Relaxed crystal structures

CoPt2Be (P4/mmm), relaxed in PBE:
{"group": "P4/mmm", "cell": {"a": 2.745, "c": 6.684}, "sites": [["Co", "1a", 0, 0, 0], ["Be", "1b", 0, 0, 0.5], ["Pt", "2h", 0.5, 0.5, 0.2787]]}
